Relaxed structures: Cmcm Hf3AlN(021) on Ia-3 Mg3P2(110)

6 cells of Hf3AlN(021) on 2 of Mg3P2(110), with [11-2] along [1-1-1]; the film is strained by +0.6% and −2.9% in the plane and +0.7% along its normal. The learned potential PET-MAD placed the film on the substrate, for up to three pairs of terminations. DFT then relaxed up to 6 Å on each side of the interface, with the rest of the substrate held and the rest of the film rigid, and the same atoms of each slab alone.

The interface (36 Al, 108 Hf, 120 Mg, 36 N and 80 P atoms), relaxed in r2SCAN+rVV10:
380
Lattice="10.365 0 0 3.455 19.5445 0 0 0 48" pbc="T T F"
P 4.991 0.206 6.753
P 11.901 9.979 6.753
Mg 4.308 2.537 6.893
Mg 0.942 4.81 6.905
P 5.168 7.393 6.909
Mg 11.218 12.309 6.893
Mg 7.852 14.582 6.905
P 12.078 17.165 6.909
P 1.788 2.481 6.98
P 8.698 12.253 6.98
P 8.851 4.699 7.132
P 5.396 14.472 7.132
Mg 7.427 6.688 7.166
Mg 2.829 7.98 7.192
Mg 3.972 16.46 7.166
Mg 9.739 17.752 7.192
Mg 9.717 2.337 7.439
Mg 6.262 12.109 7.439
Mg 2.648 0.105 7.485
Mg 9.558 9.878 7.485
P 1.909 6.114 8.805
P 8.819 15.886 8.805
Mg 5.914 1.007 8.941
Mg 4.548 5.986 8.908
Mg 5.895 8.783 8.873
Mg 2.459 10.779 8.941
Mg 11.458 15.758 8.908
Mg 12.805 18.555 8.873
P 8.44 8.296 9.038
P 4.985 18.069 9.038
P 5.062 3.515 9.114
P 11.972 13.287 9.114
Mg 2.455 3.569 9.248
Mg 7.559 3.778 9.174
Mg 9.767 6.092 9.213
Mg 9.365 13.341 9.248
Mg 4.104 13.55 9.174
Mg 6.312 15.864 9.213
P 8.466 1.343 9.309
P 5.011 11.115 9.309
Mg 9.528 9.653 10.936
Mg 6.073 19.426 10.936
Mg 2.421 7.316 10.991
P 5.008 7.455 11.021
Mg 9.332 17.088 10.991
P 11.918 17.227 11.021
P 5.178 0.009 11.216
Mg 9.758 2.58 11.177
P 8.645 4.902 11.213
P 12.088 9.781 11.216
Mg 6.303 12.352 11.177
P 5.189 14.675 11.213
Mg 7.49 7.204 11.264
Mg 4.035 16.976 11.264
P 1.894 2.333 11.388
Mg 4.51 2.474 11.421
P 8.804 12.105 11.388
Mg 11.42 12.246 11.421
Mg 7.739 0.096 11.476
Mg 4.284 9.868 11.476
P 8.801 8.435 13.116
P 5.346 18.208 13.116
Mg 7.515 3.682 13.177
Mg 9.76 5.996 13.232
Mg 4.51 6.284 13.179
Mg 4.06 13.454 13.177
Mg 6.305 15.768 13.232
Mg 11.42 16.056 13.179
P 8.801 1.452 13.316
P 1.891 6.338 13.316
P 5.346 11.225 13.316
P 8.801 16.111 13.316
Mg 2.4 3.871 13.4
Mg 9.31 13.643 13.4
Mg 0.966 0.983 13.454
P 5.019 3.78 13.515
Mg 11.331 8.79 13.453
Mg 7.876 10.756 13.454
P 11.929 13.552 13.515
Mg 7.876 18.562 13.453
Mg 7.876 -0.001 15.156
P 8.474 5.002 15.232
Mg 7.739 7.52 15.21
Mg 4.421 9.771 15.156
P 5.019 14.774 15.232
Mg 4.284 17.292 15.21
Mg 4.284 2.156 15.377
P 1.727 2.443 15.431
P 5.183 7.329 15.431
Mg 11.194 11.928 15.377
P 8.637 12.215 15.431
P 12.092 17.101 15.431
Mg 9.536 2.73 15.486
Mg 6.081 12.502 15.486
P 1.891 9.657 15.631
P 8.801 19.429 15.631
Mg 5.944 4.887 15.707
Mg 2.626 7.139 15.652
Mg 12.854 14.659 15.707
Mg 9.536 16.911 15.652
P 8.801 1.106 17.347
P 5.346 10.878 17.347
Mg 2.489 3.903 17.409
Mg 9.399 5.869 17.41
Mg 9.399 13.675 17.409
Mg 5.944 15.641 17.41
Mg 1.055 1.015 17.463
P 5.019 3.434 17.547
P 8.474 8.32 17.547
Mg 7.965 10.787 17.463
P 11.929 13.206 17.547
P 5.019 18.092 17.547
Mg 10.97 8.662 17.631
Mg 7.515 18.434 17.631
Mg 6.305 1.204 17.686
P 1.564 6.223 17.747
Mg 5.855 8.374 17.684
Mg 2.85 10.977 17.686
P 8.474 15.995 17.747
Mg 12.765 18.147 17.684
Mg 9.31 2.413 19.442
Mg 6.081 4.79 19.387
Mg 5.855 12.185 19.442
Mg 2.626 14.562 19.387
P 1.564 2.558 19.463
P 8.474 12.331 19.463
Mg 2.85 7.458 19.608
Mg 9.76 17.23 19.608
P 5.182 0 19.663
Mg 4.06 2.314 19.718
P 8.637 4.886 19.663
P 1.728 9.772 19.663
Mg 10.97 12.087 19.718
P 5.183 14.658 19.663
Mg 11.194 4.982 19.939
P 5.346 7.214 19.863
Mg 7.965 7.36 19.884
Mg 7.739 14.755 19.939
P 12.256 16.986 19.863
Mg 4.51 17.132 19.884
Mg 1.084 1.284 21.568
P 5.377 3.56 21.573
Mg 7.96 11.129 21.618
P 12.196 13.329 21.61
Mg 6.31 1.074 21.729
Mg 10.992 8.609 21.666
Mg 2.84 10.897 21.696
P 8.748 16.125 21.716
Mg 7.44 18.383 21.678
P 8.809 1.439 21.771
P 1.891 6.35 21.785
Mg 5.847 8.798 21.822
P 5.343 11.235 21.805
Mg 4.355 13.645 21.838
Mg 7.9 3.852 21.896
Mg 4.44 5.883 21.95
Mg 12.735 18.51 21.902
Mg 11.293 15.677 21.974
P 8.498 8.631 22.051
P 4.958 18.366 22.145
Mg 7.724 14.625 23.464
P 1.83 2.52 23.641
Mg 0.902 4.949 23.617
Mg 7.604 6.875 23.619
Mg 4.366 2.614 23.652
P 11.983 9.93 23.73
P 5.037 0.116 23.802
P 8.634 12.207 23.776
Mg 11.253 12.433 23.812
Mg 9.323 17.309 23.844
P 5.186 7.497 23.908
Mg 2.603 7.603 23.89
P 5.204 14.563 23.922
P 11.901 17.261 23.957
Mg 9.746 2.148 24.059
P 8.751 4.697 24.13
Mg 6.062 12.002 24.223
Mg 4.098 16.9 24.238
Mg 9.437 9.821 24.314
Mg 5.835 19.517 24.386
P 8.562 15.72 25.62
Mg 4.566 5.762 25.692
Mg 3.281 9.898 25.684
Mg 3.829 13.52 25.703
Mg 10.936 18.959 25.847
Mg 2.281 3.512 25.889
P 4.92 3.366 26.048
P 1.983 6.335 25.968
Mg 9.129 13.216 25.98
Mg 11.067 15.907 25.953
Mg 7.73 3.222 26.073
Mg 6.155 15.294 26.145
Mg 4.524 0.936 26.238
Mg 9.417 6.051 26.201
P 11.749 13.493 26.241
P 9.365 1.015 26.29
Mg 5.945 8.167 26.414
P 5.372 17.848 26.409
P 8.78 8.85 26.558
P 5.038 11.485 26.593
Hf 1.542 8.538 27.877
Hf 13.605 18.457 27.854
Al 6.475 5.897 28.04
Hf 2.35 11.839 28.019
Hf 2.781 15.159 28.048
Al 8.342 16.101 28.041
Hf 0.527 2.206 28.059
Al 6.139 3.083 28.25
Hf 1.147 5.263 28.179
Al 7.173 9.824 28.17
Al 7.831 12.604 28.34
Al 8.905 19.06 28.257
Hf 3.373 3.142 28.513
Hf 3.842 6.751 28.494
Hf 4.347 9.736 28.55
Hf 6.082 19.532 28.492
Hf 7.968 0.977 28.615
Hf 9.798 10.658 28.571
Hf 5.038 13.218 28.608
Hf 10.362 13.963 28.636
Hf 5.459 16.411 28.695
Hf 10.903 17.195 28.744
Hf 8.619 4.25 28.808
Hf 9.059 7.376 28.757
N 11.157 12.124 29.549
N 9.371 2.362 29.631
N 10.538 8.846 29.574
N 12.269 18.689 29.577
N 9.978 5.653 29.75
N 11.713 15.391 29.668
Hf 5.123 1.404 30.447
Hf 6.265 7.892 30.389
Hf 7.424 14.445 30.415
Hf 5.712 4.66 30.508
Hf 6.862 11.171 30.531
Hf 7.984 17.65 30.48
Hf 10.149 0.556 30.638
Al 2.911 5.079 30.646
Hf 11.894 10.305 30.628
Al 2.314 1.743 30.705
Hf 10.751 3.789 30.741
Hf 11.329 7.087 30.686
Al 4.055 11.561 30.698
Hf 12.491 13.567 30.669
Hf 13.092 16.879 30.659
Al 3.474 8.322 30.778
Al 4.612 14.855 30.803
Al 5.213 18.167 30.803
Hf 9.045 9.145 31.237
Hf 9.618 12.387 31.2
Hf 10.759 18.91 31.244
Hf 7.891 2.601 31.285
Hf 10.219 15.624 31.286
Hf 8.475 5.862 31.362
N 5.803 2.937 31.943
N 6.383 6.218 31.941
N 6.959 9.429 31.933
N 8.122 15.97 31.939
N 8.681 19.221 31.944
N 7.542 12.733 31.951
Hf 3.716 3.268 32.698
Hf 4.308 6.519 32.72
Hf 4.894 9.782 32.725
Hf 5.458 13.03 32.721
Hf 6.041 16.303 32.731
Hf 3.179 0.022 32.75
Al 8.741 0.782 33.189
Al 9.322 4.037 33.225
Al 9.903 7.339 33.204
Al 10.469 10.583 33.17
Al 11.038 13.804 33.185
Al 11.625 17.101 33.192
Hf 0.871 2.058 33.348
Hf 1.447 5.316 33.348
Hf 2.023 8.573 33.348
Hf 2.598 11.831 33.348
Hf 3.174 15.088 33.348
Hf 3.75 18.346 33.348
Hf 5.943 1.233 33.417
Hf 6.519 4.49 33.417
Hf 7.095 7.747 33.417
Hf 7.671 11.005 33.417
Hf 8.247 14.262 33.417
Hf 8.823 17.52 33.417
N 1.654 0.259 34.379
N 2.23 3.516 34.379
N 2.806 6.774 34.379
N 3.382 10.031 34.379
N 3.958 13.288 34.379
N 4.534 16.546 34.379
Hf 8.302 2.547 35.334
Hf 8.877 5.805 35.334
Hf 9.453 9.062 35.334
Hf 10.029 12.32 35.334
Hf 10.605 15.577 35.334
Hf 11.181 18.834 35.334
Hf 3.01 1.716 35.408
Hf 3.586 4.973 35.408
Hf 4.162 8.231 35.408
Hf 4.738 11.488 35.408
Hf 5.314 14.746 35.408
Hf 5.89 18.003 35.408
Al 5.516 2.978 35.6
Al 6.092 6.236 35.6
Al 6.668 9.493 35.6
Al 7.244 12.75 35.6
Al 7.819 16.008 35.6
Al 8.395 19.265 35.6
Hf 0.147 0.511 36.008
Hf 0.723 3.768 36.008
Hf 1.299 7.026 36.008
Hf 1.875 10.283 36.008
Hf 2.451 13.54 36.008
Hf 3.026 16.798 36.008
N 8.463 0.834 36.792
N 9.039 4.091 36.792
N 9.615 7.349 36.792
N 10.191 10.606 36.792
N 10.767 13.864 36.792
N 11.343 17.121 36.792
Hf 6.385 1.162 37.495
Hf 6.961 4.419 37.495
Hf 7.537 7.676 37.495
Hf 8.113 10.934 37.495
Hf 8.688 14.191 37.495
Hf 9.264 17.449 37.495
Al 1.574 1.967 37.983
Al 2.15 5.224 37.983
Al 2.726 8.482 37.983
Al 3.302 11.739 37.983
Al 3.878 14.996 37.983
Al 4.454 18.254 37.983
Hf 9.138 2.384 38.241
Hf 4.088 3.221 38.156
Hf 9.713 5.642 38.241
Hf 4.663 6.478 38.156
Hf 10.289 8.899 38.241
Hf 5.239 9.736 38.156
Hf 10.865 12.156 38.241
Hf 5.815 12.993 38.156
Hf 11.441 15.414 38.241
Hf 6.391 16.25 38.156
Hf 12.017 18.671 38.241
Hf 6.967 19.508 38.156
N 4.931 1.4 39.112
N 5.506 4.657 39.112
N 6.082 7.915 39.112
N 6.658 11.172 39.112
N 7.234 14.429 39.112
N 7.81 17.687 39.112
Hf 6.309 2.845 40.101
Hf 6.885 6.102 40.101
Hf 7.461 9.36 40.101
Hf 8.037 12.617 40.101
Hf 8.613 15.874 40.101
Hf 9.188 19.132 40.101
Hf 0.704 0.46 40.349
Hf 1.28 3.718 40.349
Hf 1.855 6.975 40.349
Hf 2.431 10.232 40.349
Hf 3.007 13.49 40.349
Hf 3.583 16.747 40.349
Al 8.221 0.835 40.533
Al 8.797 4.093 40.533
Al 9.373 7.35 40.533
Al 9.949 10.607 40.533
Al 10.524 13.865 40.533
Al 11.1 17.122 40.533
Hf 3.533 1.644 40.838
Hf 4.109 4.901 40.838
Hf 4.684 8.159 40.838
Hf 5.26 11.416 40.838
Hf 5.836 14.674 40.838
Hf 6.412 17.931 40.838
N 1.622 1.981 41.339
N 2.197 5.239 41.339
N 2.773 8.496 41.339
N 3.349 11.753 41.339
N 3.925 15.011 41.339
N 4.501 18.268 41.339

The strained slab of Cmcm Hf3AlN(021) alone (36 Al, 108 Hf and 36 N atoms), relaxed in r2SCAN+rVV10:
180
Lattice="10.365 0 0 3.455 19.5445 0 0 0 26.88" pbc="T T F"
Hf 0.498 2.098 6.784
Hf 1.074 5.357 6.784
Hf 1.65 8.612 6.784
Hf 2.225 11.871 6.783
Hf 2.802 15.128 6.784
Hf 3.378 18.386 6.783
Al 6.116 2.921 7.004
Al 6.692 6.175 7.004
Al 7.268 9.436 7.004
Al 7.843 12.689 7.004
Al 8.42 15.951 7.003
Al 8.995 19.204 7.004
Hf 2.641 0.055 7.389
Hf 8.045 0.908 7.368
Hf 3.217 3.314 7.389
Hf 8.623 4.165 7.368
Hf 3.792 6.569 7.388
Hf 9.197 7.423 7.368
Hf 4.368 9.83 7.389
Hf 9.774 10.68 7.368
Hf 4.944 13.083 7.388
Hf 10.349 13.938 7.368
Hf 5.52 16.345 7.389
Hf 10.926 17.195 7.368
N 9.391 2.356 8.369
N 9.967 5.613 8.369
N 10.543 8.871 8.37
N 11.119 12.128 8.369
N 11.695 15.385 8.37
N 12.271 18.643 8.369
Hf 5.031 1.391 9.219
Hf 5.606 4.649 9.22
Hf 6.183 7.906 9.218
Hf 6.758 11.164 9.219
Hf 7.335 14.421 9.218
Hf 7.91 17.678 9.22
Hf 10.128 0.554 9.444
Hf 10.704 3.811 9.444
Hf 11.28 7.068 9.444
Hf 11.856 10.326 9.444
Hf 12.431 13.583 9.444
Hf 13.008 16.841 9.444
Al 2.248 1.811 9.517
Al 2.823 5.069 9.518
Al 3.4 8.326 9.516
Al 3.975 11.584 9.518
Al 4.551 14.841 9.516
Al 5.127 18.099 9.518
Hf 7.831 2.61 9.966
Hf 8.407 5.867 9.966
Hf 8.983 9.125 9.966
Hf 9.559 12.382 9.966
Hf 10.135 15.64 9.966
Hf 10.71 18.897 9.966
N 5.753 2.937 10.691
N 6.329 6.195 10.691
N 6.905 9.452 10.691
N 7.481 12.709 10.691
N 8.057 15.967 10.691
N 8.633 19.224 10.691
Hf 3.102 0.007 11.478
Hf 3.678 3.264 11.478
Hf 4.253 6.521 11.477
Hf 4.829 9.778 11.477
Hf 5.405 13.036 11.478
Hf 5.981 16.293 11.477
Al 8.673 0.797 11.927
Al 9.248 4.054 11.927
Al 9.824 7.311 11.927
Al 10.4 10.569 11.927
Al 10.976 13.826 11.927
Al 11.552 17.084 11.927
Hf 0.812 2.055 12.097
Hf 1.388 5.312 12.097
Hf 1.964 8.57 12.097
Hf 2.539 11.827 12.097
Hf 3.115 15.085 12.097
Hf 3.691 18.342 12.097
Hf 5.884 1.229 12.166
Hf 6.46 4.487 12.166
Hf 7.036 7.744 12.166
Hf 7.612 11.001 12.166
Hf 8.188 14.259 12.166
Hf 8.764 17.516 12.166
N 1.595 0.255 13.128
N 2.171 3.513 13.128
N 2.747 6.77 13.128
N 3.323 10.028 13.128
N 3.899 13.285 13.128
N 4.475 16.542 13.128
Hf 8.243 2.544 14.082
Hf 8.819 5.801 14.082
Hf 9.394 9.059 14.082
Hf 9.97 12.316 14.082
Hf 10.546 15.574 14.082
Hf 11.122 18.831 14.082
Hf 2.951 1.713 14.157
Hf 3.527 4.97 14.157
Hf 4.103 8.227 14.157
Hf 4.679 11.485 14.157
Hf 5.255 14.742 14.157
Hf 5.831 18 14.157
Al 5.457 2.975 14.349
Al 6.033 6.232 14.349
Al 6.609 9.49 14.349
Al 7.184 12.747 14.349
Al 7.76 16.004 14.349
Al 8.336 19.262 14.349
Hf 10.453 0.507 14.757
Hf 11.029 3.765 14.757
Hf 11.605 7.022 14.757
Hf 12.181 10.28 14.757
Hf 12.757 13.537 14.757
Hf 13.332 16.794 14.757
N 8.404 0.83 15.541
N 8.98 4.088 15.541
N 9.556 7.345 15.541
N 10.132 10.603 15.541
N 10.708 13.86 15.541
N 11.284 17.117 15.541
Hf 6.326 1.158 16.244
Hf 6.902 4.416 16.244
Hf 7.478 7.673 16.244
Hf 8.054 10.931 16.244
Hf 8.63 14.188 16.244
Hf 9.205 17.445 16.244
Al 1.515 1.963 16.731
Al 2.091 5.221 16.731
Al 2.667 8.478 16.731
Al 3.243 11.736 16.731
Al 3.819 14.993 16.731
Al 4.395 18.25 16.731
Hf 4.029 3.217 16.905
Hf 4.604 6.475 16.905
Hf 5.18 9.732 16.905
Hf 5.756 12.99 16.905
Hf 6.332 16.247 16.905
Hf 6.908 19.505 16.905
Hf 9.079 2.381 16.99
Hf 9.654 5.638 16.99
Hf 10.23 8.896 16.99
Hf 10.806 12.153 16.99
Hf 11.382 15.411 16.99
Hf 11.958 18.668 16.99
N 4.872 1.396 17.861
N 5.447 4.654 17.861
N 6.023 7.911 17.861
N 6.599 11.168 17.861
N 7.175 14.426 17.861
N 7.751 17.683 17.861
Hf 6.25 2.841 18.85
Hf 6.826 6.099 18.85
Hf 7.402 9.356 18.85
Hf 7.978 12.614 18.85
Hf 8.554 15.871 18.85
Hf 9.13 19.128 18.85
Hf 0.645 0.457 19.098
Hf 1.22 3.714 19.098
Hf 1.796 6.972 19.098
Hf 2.372 10.229 19.098
Hf 2.948 13.486 19.098
Hf 3.524 16.744 19.098
Al 8.162 0.832 19.282
Al 8.738 4.089 19.282
Al 9.314 7.347 19.282
Al 9.89 10.604 19.282
Al 10.465 13.861 19.282
Al 11.041 17.119 19.282
Hf 3.474 1.641 19.587
Hf 4.05 4.898 19.587
Hf 4.625 8.155 19.587
Hf 5.201 11.413 19.587
Hf 5.777 14.67 19.587
Hf 6.353 17.928 19.587
N 1.563 1.978 20.087
N 2.139 5.235 20.087
N 2.714 8.493 20.087
N 3.29 11.75 20.087
N 3.866 15.007 20.087
N 4.442 18.265 20.087

The interface (36 Al, 108 Hf, 120 Mg, 36 N and 80 P atoms), relaxed in r2SCAN+rVV10:
380
Lattice="10.365 0 0 3.455 19.5445 0 0 0 48" pbc="T T F"
P 1.97 6.042 6.698
P 8.88 15.814 6.698
P 8.541 8.316 6.886
P 5.086 18.088 6.886
Mg 5.913 1.076 6.988
P 4.918 3.377 6.963
Mg 2.458 10.848 6.988
P 11.828 13.149 6.963
P 8.389 1.398 7.119
Mg 4.399 5.837 7.084
Mg 6.279 9.114 7.082
P 4.934 11.17 7.119
Mg 11.309 15.609 7.084
Mg 13.189 18.886 7.082
Mg 9.985 6.368 7.23
Mg 6.53 16.14 7.23
Mg 2.368 3.721 7.35
Mg 9.278 13.493 7.35
Mg 7.32 3.669 7.447
Mg 3.865 13.441 7.447
Mg 9.5 9.647 8.724
Mg 6.045 19.419 8.724
Mg 2.407 7.288 8.831
P 5.074 7.511 8.839
Mg 9.317 17.06 8.831
P 11.984 17.283 8.839
Mg 9.743 2.533 9.008
Mg 7.602 7.211 9.032
Mg 6.288 12.305 9.008
Mg 4.147 16.983 9.032
P 8.752 4.895 9.053
P 12.049 9.751 9.099
P 5.297 14.667 9.053
P 8.594 19.523 9.099
Mg 7.687 0.139 9.343
P 1.855 2.284 9.306
Mg 4.47 2.453 9.345
Mg 4.232 9.912 9.343
P 8.765 12.056 9.306
Mg 11.38 12.225 9.345
Mg 4.535 6.312 11.037
P 8.79 8.423 11.013
Mg 11.445 16.084 11.037
P 5.335 18.195 11.013
Mg 7.545 3.701 11.065
Mg 4.09 13.473 11.065
P 8.79 1.45 11.204
Mg 9.771 6.023 11.15
P 1.907 6.345 11.204
P 5.335 11.223 11.204
Mg 6.316 15.795 11.15
P 8.817 16.117 11.204
Mg 2.387 3.877 11.291
Mg 11.293 8.777 11.35
Mg 9.297 13.649 11.291
Mg 7.838 18.549 11.35
Mg 0.948 0.952 11.358
P 5.031 3.797 11.393
Mg 7.858 10.724 11.358
P 11.941 13.569 11.393
Mg 7.876 -0.001 13.034
Mg 4.421 9.771 13.034
P 8.474 5.002 13.109
Mg 7.739 7.52 13.088
P 5.019 14.774 13.109
Mg 4.284 17.292 13.088
Mg 4.284 2.156 13.255
P 1.727 2.443 13.309
P 5.183 7.329 13.309
Mg 11.194 11.928 13.255
P 8.637 12.215 13.309
P 12.092 17.101 13.309
Mg 9.536 2.73 13.364
Mg 6.081 12.502 13.364
Mg 2.626 7.139 13.53
P 1.891 9.657 13.509
Mg 9.536 16.911 13.53
P 8.801 19.429 13.509
Mg 5.944 4.887 13.585
Mg 12.854 14.659 13.585
P 8.801 1.106 15.225
P 5.346 10.878 15.225
Mg 1.055 1.015 15.341
Mg 2.489 3.903 15.286
Mg 9.399 5.869 15.288
Mg 7.965 10.787 15.341
Mg 9.399 13.675 15.286
Mg 5.944 15.641 15.288
P 5.019 3.434 15.425
P 8.474 8.32 15.425
P 11.929 13.206 15.425
P 5.019 18.092 15.425
Mg 10.97 8.662 15.509
Mg 7.515 18.434 15.509
Mg 6.305 1.204 15.563
P 1.564 6.223 15.625
Mg 5.855 8.374 15.562
Mg 2.85 10.977 15.563
P 8.474 15.995 15.625
Mg 12.765 18.147 15.562
Mg 9.31 2.413 17.32
P 1.564 2.558 17.341
Mg 6.081 4.79 17.265
Mg 5.855 12.185 17.32
P 8.474 12.331 17.341
Mg 2.626 14.562 17.265
P 5.182 0 17.541
P 8.637 4.886 17.541
Mg 2.85 7.458 17.486
P 1.728 9.772 17.541
P 5.183 14.658 17.541
Mg 9.76 17.23 17.486
Mg 4.06 2.314 17.595
Mg 10.97 12.087 17.595
P 5.346 7.214 17.74
P 12.256 16.986 17.74
Mg 11.194 4.982 17.816
Mg 7.965 7.36 17.762
Mg 7.739 14.755 17.816
Mg 4.51 17.132 17.762
Mg 1.055 1.398 19.519
P 5.346 3.549 19.457
Mg 10.97 8.568 19.518
Mg 7.965 11.17 19.519
P 12.256 13.322 19.457
Mg 7.515 18.34 19.518
Mg 6.305 1.11 19.572
Mg 2.85 10.882 19.572
P 8.801 1.452 19.656
P 1.891 6.338 19.656
Mg 5.855 8.757 19.741
P 5.346 11.225 19.656
P 8.801 16.111 19.656
Mg 12.765 18.53 19.741
Mg 7.876 3.904 19.793
Mg 4.421 5.869 19.795
Mg 4.421 13.676 19.793
Mg 11.331 15.642 19.795
P 8.474 8.666 19.856
P 5.019 18.438 19.856
Mg 11.103 12.388 21.429
P 5.04 0.124 21.55
Mg 4.25 2.627 21.489
Mg 0.876 4.88 21.46
Mg 7.92 14.671 21.521
P 11.873 9.891 21.569
Mg 7.704 7.013 21.736
Mg 4.302 16.794 21.704
P 1.682 2.421 21.801
P 5.156 7.309 21.802
Mg 2.624 7.649 21.776
P 8.611 12.201 21.837
P 12.115 17.136 21.825
Mg 6.071 12.066 21.936
Mg 9.574 17.402 21.852
Mg 9.47 2.196 22.03
P 5.371 14.533 22.012
Mg 5.996 19.537 21.997
P 8.752 4.732 22.086
Mg 9.344 9.748 22.089
P 1.799 6.039 23.549
P 12.027 13.361 23.557
P 5.05 3.551 23.705
Mg 5.833 8.81 23.718
Mg 2.387 10.896 23.679
Mg 5.82 0.94 23.788
P 8.914 15.804 23.761
P 5.204 18.028 23.777
Mg 13.081 18.492 23.827
Mg 2.436 3.601 23.929
P 8.329 8.304 23.94
P 4.989 11.126 23.936
Mg 4.399 6.004 23.961
Mg 9.422 13.316 24.036
Mg 6.459 15.667 24.018
Mg 11.497 15.791 23.995
P 8.374 1.238 24.131
Mg 7.49 3.788 24.126
Mg 9.678 6.127 24.179
Mg 4.144 13.566 24.18
Mg 2.061 0.3 25.639
Mg 1.942 7.36 25.576
Mg 9.4 9.614 25.767
Mg 11.702 12.818 25.929
Mg 4.816 16.881 25.933
Mg 4.593 2.59 25.97
Mg 4.125 10.094 25.985
Mg 6.486 11.871 26.008
Mg 8.576 17.02 26.034
P 8.124 19.503 25.952
P 4.567 7.598 26.121
P 11.925 10.062 26.138
P 12.547 16.943 26.132
Mg 11.259 19.22 26.14
Mg 9.416 2.401 26.175
P 2.016 2.945 26.279
Mg 7.135 7.527 26.253
P 5.444 14.406 26.313
P 9.186 12.188 26.382
P 8.736 5.251 26.465
Hf 3.101 14.882 27.792
Hf 1.423 5.012 27.902
Al 6.387 2.737 28.129
Hf 2.292 8.403 28.123
Hf 2.755 11.575 28.135
Hf 3.675 18.284 28.055
Al 9.338 19.276 28.109
Hf 0.985 1.688 28.236
Al 7.049 5.655 28.282
Al 7.772 9.299 28.289
Al 8.686 15.602 28.326
Hf 6.573 19.031 28.338
Hf 4.258 6.165 28.401
Hf 10.299 10.464 28.431
Al 8.075 12.506 28.397
Hf 9.633 7.152 28.456
Hf 5.874 16.015 28.543
Hf 11.185 17.016 28.526
Hf 5.305 12.868 28.614
Hf 10.679 13.665 28.559
Hf 3.643 3.149 28.673
Hf 5.016 9.655 28.653
Hf 8.38 0.765 28.832
Hf 9.005 3.808 28.764
N 10.958 8.612 29.5
N 12.043 15.15 29.464
N 10.397 5.345 29.563
N 11.512 11.896 29.585
N 12.562 18.38 29.637
N 9.815 2.106 29.79
Hf 6.705 7.612 30.415
Hf 8.355 17.474 30.438
Hf 5.534 1.149 30.5
Hf 6.081 4.327 30.477
Hf 7.187 10.879 30.523
Hf 7.741 14.184 30.532
Al 2.705 1.394 30.643
Hf 1.315 6.816 30.635
Al 3.872 7.979 30.645
Hf 2.466 13.368 30.618
Hf 3.012 16.559 30.589
Hf 0.85 3.553 30.684
Hf 1.906 10.052 30.667
Al 5.547 17.803 30.695
Hf 0.145 0.245 30.756
Al 3.314 4.919 30.76
Al 4.394 11.369 30.772
Al 4.971 14.606 30.793
Hf 9.422 8.855 31.122
Hf 8.865 5.62 31.192
Hf 9.971 12.125 31.16
Hf 10.532 15.397 31.162
Hf 11.137 18.61 31.285
Hf 8.297 2.339 31.375
N 6.776 5.919 31.932
N 7.341 9.165 31.946
N 8.473 15.732 31.949
N 9.053 18.969 31.942
N 6.184 2.675 31.968
N 7.908 12.455 31.959
Hf 4.072 2.991 32.676
Hf 4.716 6.276 32.743
Hf 5.242 9.492 32.685
Hf 5.836 12.783 32.74
Hf 6.416 16.052 32.732
Hf 6.982 19.273 32.729
Al 10.26 7.06 33.148
Al 10.822 10.305 33.141
Al 11.402 13.572 33.14
Al 9.117 0.506 33.229
Al 9.708 3.832 33.191
Al 11.984 16.783 33.161
Hf 1.245 1.792 33.339
Hf 1.821 5.049 33.339
Hf 2.397 8.306 33.339
Hf 2.973 11.564 33.339
Hf 3.549 14.821 33.339
Hf 4.125 18.079 33.339
Hf 6.318 0.966 33.408
Hf 6.894 4.223 33.408
Hf 7.47 7.48 33.408
Hf 8.046 10.738 33.408
Hf 8.621 13.995 33.408
Hf 9.197 17.253 33.408
N 2.605 3.249 34.37
N 3.181 6.507 34.37
N 3.756 9.764 34.37
N 4.332 13.021 34.37
N 4.908 16.279 34.37
N 5.484 19.536 34.37
Hf 8.676 2.281 35.324
Hf 9.252 5.538 35.324
Hf 9.828 8.795 35.324
Hf 10.404 12.053 35.324
Hf 10.979 15.31 35.324
Hf 11.555 18.568 35.324
Hf 3.385 1.449 35.398
Hf 3.961 4.706 35.398
Hf 4.537 7.964 35.398
Hf 5.113 11.221 35.398
Hf 5.688 14.479 35.398
Hf 6.264 17.736 35.398
Al 5.891 2.711 35.59
Al 6.466 5.969 35.59
Al 7.042 9.226 35.59
Al 7.618 12.483 35.59
Al 8.194 15.741 35.59
Al 8.77 18.998 35.59
Hf 0.522 0.244 35.999
Hf 1.098 3.501 35.999
Hf 1.673 6.759 35.999
Hf 2.249 10.016 35.999
Hf 2.825 13.274 35.999
Hf 3.401 16.531 35.999
N 8.838 0.567 36.783
N 9.414 3.824 36.783
N 9.99 7.082 36.783
N 10.566 10.339 36.783
N 11.141 13.597 36.783
N 11.717 16.854 36.783
Hf 6.76 0.895 37.485
Hf 7.335 4.152 37.485
Hf 7.911 7.41 37.485
Hf 8.487 10.667 37.485
Hf 9.063 13.924 37.485
Hf 9.639 17.182 37.485
Al 1.949 1.7 37.973
Al 2.525 4.957 37.973
Al 3.101 8.215 37.973
Al 3.676 11.472 37.973
Al 4.252 14.729 37.973
Al 4.828 17.987 37.973
Hf 4.462 2.954 38.147
Hf 5.038 6.211 38.147
Hf 5.614 9.469 38.147
Hf 6.19 12.726 38.147
Hf 6.766 15.984 38.147
Hf 7.341 19.241 38.147
Hf 9.512 2.117 38.232
Hf 10.088 5.375 38.232
Hf 10.664 8.632 38.232
Hf 11.24 11.89 38.232
Hf 11.815 15.147 38.232
Hf 12.391 18.404 38.232
N 5.305 1.133 39.102
N 5.881 4.39 39.102
N 6.457 7.648 39.102
N 7.033 10.905 39.102
N 7.608 14.162 39.102
N 8.184 17.42 39.102
Hf 6.684 2.578 40.091
Hf 7.26 5.835 40.091
Hf 7.836 9.093 40.091
Hf 8.411 12.35 40.091
Hf 8.987 15.608 40.091
Hf 9.563 18.865 40.091
Hf 1.078 0.193 40.34
Hf 1.654 3.451 40.34
Hf 2.23 6.708 40.34
Hf 2.806 9.965 40.34
Hf 3.381 13.223 40.34
Hf 3.957 16.48 40.34
Al 8.596 0.568 40.524
Al 9.172 3.826 40.524
Al 9.747 7.083 40.524
Al 10.323 10.341 40.524
Al 10.899 13.598 40.524
Al 11.475 16.855 40.524
Hf 3.907 1.377 40.828
Hf 4.483 4.635 40.828
Hf 5.059 7.892 40.828
Hf 5.635 11.149 40.828
Hf 6.211 14.407 40.828
Hf 6.787 17.664 40.828
N 1.996 1.714 41.329
N 2.572 4.972 41.329
N 3.148 8.229 41.329
N 3.724 11.486 41.329
N 4.3 14.744 41.329
N 4.875 18.001 41.329
